Relaxed crystal structures

Cu4OI2 (P-42m), relaxed in r2SCAN+rVV10:
{"group": "P-42m", "cell": {"a": 4.168, "c": 9.82}, "sites": [["Cu", "4n", 0.2772, 0.2772, 0.0927], ["O", "1a", 0, 0, 0], ["I", "2h", 0.5, 0.5, 0.3034]]}

Cu4OI2 (Ccce), relaxed in r2SCAN+rVV10:
{"group": "Ccce", "origin": 1, "cell": {"a": 17.005, "b": 6.72, "c": 5.079}, "sites": [["O", "4a", 0, 0, 0], ["I", "8e", 0.3446, 0, 0], ["Cu", "16i", 0.0674, 0.2097, 0.1119]]}

Cu4OI2 (I-42m), relaxed in r2SCAN+rVV10:
{"group": "I-42m", "cell": {"a": 4.175, "c": 17.606}, "sites": [["Cu", "8i", 0.2772, 0.2772, 0.0515], ["O", "2a", 0, 0, 0], ["I", "4e", 0, 0, 0.3311]]}

Cu4OI2 (Cmme), relaxed in r2SCAN+rVV10:
{"group": "Cmme", "cell": {"a": 5.94, "b": 5.713, "c": 17.314}, "sites": [["Cu", "4c", 0, 0, 0], ["O", "4g", 0, 0.25, 0.066], ["Cu", "8n", 0.2853, 0.25, 0.1139], ["I", "4g", 0, 0.25, 0.7653], ["I", "4g", 0, 0.25, 0.4041], ["Cu", "4b", 0.25, 0, 0.5]]}

Cu4OI2 (I-42m), relaxed in r2SCAN+rVV10:
{"group": "I-42m", "cell": {"a": 4.106, "c": 187.466}, "sites": [["O", "2a", 0, 0, 0], ["O", "4e", 0, 0, 0.4881], ["O", "4e", 0, 0, 0.0237], ["O", "4e", 0, 0, 0.4644], ["O", "4e", 0, 0, 0.0474], ["O", "4e", 0, 0, 0.4407], ["Cu", "8i", 0.25, 0.25, 0.0059], ["Cu", "8i", 0.25, 0.25, 0.9822], ["Cu", "8i", 0.2499, 0.2499, 0.0297], ["Cu", "8i", 0.2493, 0.2493, 0.9585], ["Cu", "8i", 0.2461, 0.2461, 0.0536], ["Cu", "8i", 0.2158, 0.2158, 0.9359], ["I", "4e", 0, 0, 0.0753], ["I", "4e", 0, 0, 0.4091], ["I", "4e", 0, 0, 0.3757], ["I", "4e", 0, 0, 0.3423], ["I", "4e", 0, 0, 0.3089], ["I", "4e", 0, 0, 0.2756], ["Cu", "8h", 0, 0.5, 0.0998], ["Cu", "8h", 0, 0.5, 0.1332], ["Cu", "8h", 0, 0.5, 0.1666], ["Cu", "8h", 0, 0.5, 0.1999], ["Cu", "8h", 0, 0.5, 0.2333], ["I", "4e", 0, 0, 0.1087], ["I", "4e", 0, 0, 0.1421], ["I", "4e", 0, 0, 0.1755], ["I", "4e", 0, 0, 0.2088], ["I", "4e", 0, 0, 0.2422]]}

Cu4OI2 (P222), relaxed in r2SCAN+rVV10:
{"group": "P222", "cell": {"a": 5.955, "b": 5.829, "c": 16.814}, "sites": [["Cu", "2i", 0.2475, 0, 0], ["Cu", "2k", 0.2504, 0.5, 0], ["O", "4u", 0.7521, 0.2505, 0.0669], ["Cu", "4u", 0.0397, 0.25, 0.1143], ["Cu", "4u", 0.4605, 0.2356, 0.1117], ["I", "4u", 0.2537, 0.2627, 0.2398], ["Cu", "2q", 0, 0, 0.3347], ["I", "4u", 0.7385, 0.2621, 0.4091], ["Cu", "1g", 0, 0.5, 0.5], ["Cu", "1f", 0.5, 0, 0.5]]}

Cu4OI2 (C2/m), relaxed in r2SCAN+rVV10:
{"group": "C2/m", "cell": {"a": 14.132, "b": 5.892, "c": 7.587, "beta": 94.68}, "sites": [["Cu", "4e", 0.25, 0.25, 0], ["O", "4i", 0.2785, 0, 0.1391], ["Cu", "4i", 0.4054, 0, 0.2416], ["Cu", "4i", 0.2156, 0, 0.3431], ["I", "4i", 0.5793, 0, 0.2349], ["I", "4i", 0.137, 0, 0.6148], ["Cu", "4h", 0, 0.2905, 0.5]]}

Cu4OI2 (P-1), relaxed in r2SCAN+rVV10:
{"group": "P-1", "cell": {"a": 4.148, "b": 4.129, "c": 17.182, "alpha": 90.98, "beta": 89.78, "gamma": 88.34}, "sites": [["Cu", "1a", 0, 0, 0], ["Cu", "1e", 0.5, 0.5, 0], ["O", "2i", 0.7492, 0.2547, 0.0656], ["Cu", "2i", 0.0378, 0.5381, 0.1144], ["Cu", "2i", 0.4656, 0.9702, 0.1141], ["I", "2i", 0.2959, 0.7172, 0.2351], ["I", "2i", 0.792, 0.2358, 0.4048], ["Cu", "2i", 0.3056, 0.2573, 0.5012]]}

Cu4OI2 (C2), relaxed in r2SCAN+rVV10:
{"group": "I2", "cell": {"a": 4.169, "b": 4.136, "c": 183.877, "beta": 90.01}, "sites": [["O", "2a", 0, 0, 0], ["O", "4c", 0.5002, 0.4999, 0.0119], ["O", "4c", 0.0005, 0.0002, 0.0237], ["O", "4c", 0.5006, 0.5001, 0.0356], ["O", "4c", 0.0035, 0.0029, 0.0475], ["O", "4c", 0.5047, 0.5025, 0.0594], ["Cu", "4c", 0.2501, 0.25, 0.0059], ["Cu", "4c", 0.7501, 0.75, 0.0059], ["Cu", "4c", 0.2503, 0.7501, 0.0178], ["Cu", "4c", 0.7503, 0.25, 0.0178], ["Cu", "4c", 0.2504, 0.25, 0.0297], ["Cu", "4c", 0.7507, 0.7503, 0.0297], ["Cu", "4c", 0.2508, 0.7518, 0.0415], ["Cu", "4c", 0.7522, 0.2503, 0.0415], ["Cu", "4c", 0.2525, 0.2513, 0.0535], ["Cu", "4c", 0.7598, 0.758, 0.0537], ["Cu", "4c", 0.2238, 0.7916, 0.0641], ["Cu", "4c", 0.7977, 0.2275, 0.0641], ["I", "4c", 0.0745, 0.0718, 0.0753], ["I", "4c", 0.5722, 0.5621, 0.0911], ["Cu", "4c", 0.0893, 0.5619, 0.1001], ["Cu", "4c", 0.4695, 0.0625, 0.0998], ["I", "4c", 0.986, 0.0616, 0.1088], ["I", "4c", 0.4861, 0.5615, 0.1245], ["Cu", "4c", 0.9695, 0.5615, 0.1334], ["Cu", "4c", 0.5901, 0.0615, 0.1332], ["I", "4c", 0.0735, 0.0615, 0.1421], ["I", "4c", 0.5736, 0.5616, 0.1578], ["Cu", "4c", 0.0903, 0.5616, 0.1667], ["Cu", "4c", 0.4697, 0.0616, 0.1665], ["I", "4c", 0.9864, 0.0616, 0.1755], ["I", "4c", 0.4865, 0.5616, 0.1911], ["Cu", "4c", 0.9699, 0.5616, 0.2001], ["Cu", "4c", 0.5906, 0.0616, 0.1998], ["I", "4c", 0.074, 0.0616, 0.2088], ["I", "4c", 0.574, 0.5616, 0.2245], ["Cu", "4c", 0.091, 0.5616, 0.2334], ["Cu", "4c", 0.4719, 0.0616, 0.2332], ["I", "4c", 0.9882, 0.0616, 0.2421]]}

Cu4OI2 (C2), relaxed in r2SCAN+rVV10:
{"group": "I2", "cell": {"a": 4.21, "b": 180.501, "c": 4.214, "beta": 90.46}, "sites": [["O", "2a", 0, 0, 0], ["O", "2a", 0, 0.5119, 0], ["O", "2a", 0, 0.0236, 0], ["O", "2a", 0, 0.5355, 0], ["O", "2a", 0, 0.0471, 0], ["O", "2a", 0, 0.5595, 0], ["O", "2a", 0, 0.4883, 0], ["O", "2a", 0, 0.9764, 0], ["O", "2a", 0, 0.4647, 0], ["O", "2a", 0, 0.9528, 0], ["O", "2a", 0, 0.4411, 0], ["Cu", "4c", 0.2504, 0.0059, 0.2504], ["Cu", "4c", 0.2495, 0.0177, 0.7504], ["Cu", "4c", 0.2501, 0.0295, 0.2499], ["Cu", "4c", 0.2483, 0.0412, 0.7517], ["Cu", "4c", 0.2433, 0.0535, 0.2498], ["Cu", "4c", 0.21, 0.0631, 0.8074], ["Cu", "4c", 0.2496, 0.9941, 0.7504], ["Cu", "4c", 0.2504, 0.9823, 0.2504], ["Cu", "4c", 0.2495, 0.9705, 0.7505], ["Cu", "4c", 0.2497, 0.9588, 0.2497], ["Cu", "4c", 0.2465, 0.9467, 0.7533], ["Cu", "4c", 0.22, 0.9362, 0.217], ["I", "2a", 0, 0.9248, 0], ["I", "2a", 0, 0.076, 0], ["I", "2a", 0, 0.5926, 0], ["I", "2a", 0, 0.1093, 0], ["I", "2a", 0, 0.6259, 0], ["I", "2a", 0, 0.1426, 0], ["I", "2a", 0, 0.6592, 0], ["I", "2a", 0, 0.1759, 0], ["I", "2a", 0, 0.6925, 0], ["I", "2a", 0, 0.2092, 0], ["I", "2a", 0, 0.7258, 0], ["I", "2a", 0, 0.2425, 0], ["I", "2a", 0, 0.7592, 0], ["I", "2a", 0, 0.2758, 0], ["I", "2a", 0, 0.7925, 0], ["I", "2a", 0, 0.3091, 0], ["I", "2a", 0, 0.8258, 0], ["I", "2a", 0, 0.3424, 0], ["I", "2a", 0, 0.8591, 0], ["I", "2a", 0, 0.3757, 0], ["I", "2a", 0, 0.8923, 0], ["I", "2a", 0, 0.4089, 0], ["Cu", "2b", 0, 0.0843, 0.5], ["Cu", "2b", 0, 0.601, 0.5], ["Cu", "2b", 0, 0.1176, 0.5], ["Cu", "2b", 0, 0.6343, 0.5], ["Cu", "2b", 0, 0.1509, 0.5], ["Cu", "2b", 0, 0.6676, 0.5], ["Cu", "2b", 0, 0.1842, 0.5], ["Cu", "2b", 0, 0.7009, 0.5], ["Cu", "2b", 0, 0.2175, 0.5], ["Cu", "2b", 0, 0.7342, 0.5], ["Cu", "2b", 0, 0.2509, 0.5], ["Cu", "2b", 0, 0.7675, 0.5], ["Cu", "2b", 0, 0.2842, 0.5], ["Cu", "2b", 0, 0.8008, 0.5], ["Cu", "2b", 0, 0.3175, 0.5], ["Cu", "2b", 0, 0.8341, 0.5], ["Cu", "2b", 0, 0.3508, 0.5], ["Cu", "2b", 0, 0.8675, 0.5], ["Cu", "2b", 0, 0.3842, 0.5], ["Cu", "2b", 0, 0.9012, 0.5]]}

CuI (P21/m), relaxed in r2SCAN+rVV10:
{"group": "P2_1/m", "cell": {"a": 4.122, "b": 4.096, "c": 6.236, "beta": 92.03}, "sites": [["Cu", "2e", 0.8006, 0.25, 0.002], ["I", "2e", 0.2727, 0.25, 0.7349]]}

Cu4OI2 (Cm), relaxed in r2SCAN+rVV10:
{"group": "Cm", "cell": {"a": 5.658, "b": 6.009, "c": 34.092, "beta": 90.36}, "sites": [["Cu", "2a", 0, 0, 0], ["Cu", "2a", 0.0116, 0, 0.1314], ["Cu", "2a", 0.505, 0, 0.1308], ["Cu", "2a", 0.5066, 0, 0.9995], ["Cu", "4b", 0.0097, 0.218, 0.7479], ["Cu", "4b", 0.0339, 0.2815, 0.383], ["Cu", "4b", 0.0021, 0.2817, 0.5655], ["Cu", "4b", 0.2539, 0.25, 0.0654], ["Cu", "4b", 0.2522, 0.286, 0.9433], ["Cu", "4b", 0.2614, 0.214, 0.1875], ["O", "2a", 0.2556, 0, 0.096], ["O", "2a", 0.251, 0, 0.9667], ["O", "2a", 0.7585, 0, 0.1641], ["O", "2a", 0.7532, 0, 0.0348], ["I", "2a", 0.2873, 0, 0.7962], ["I", "2a", 0.3067, 0, 0.2484], ["I", "2a", 0.2283, 0, 0.6138], ["I", "2a", 0.2596, 0, 0.4312], ["I", "2a", 0.8071, 0, 0.3346], ["I", "2a", 0.7933, 0, 0.8824], ["I", "2a", 0.7316, 0, 0.6996], ["I", "2a", 0.7764, 0, 0.5172]]}
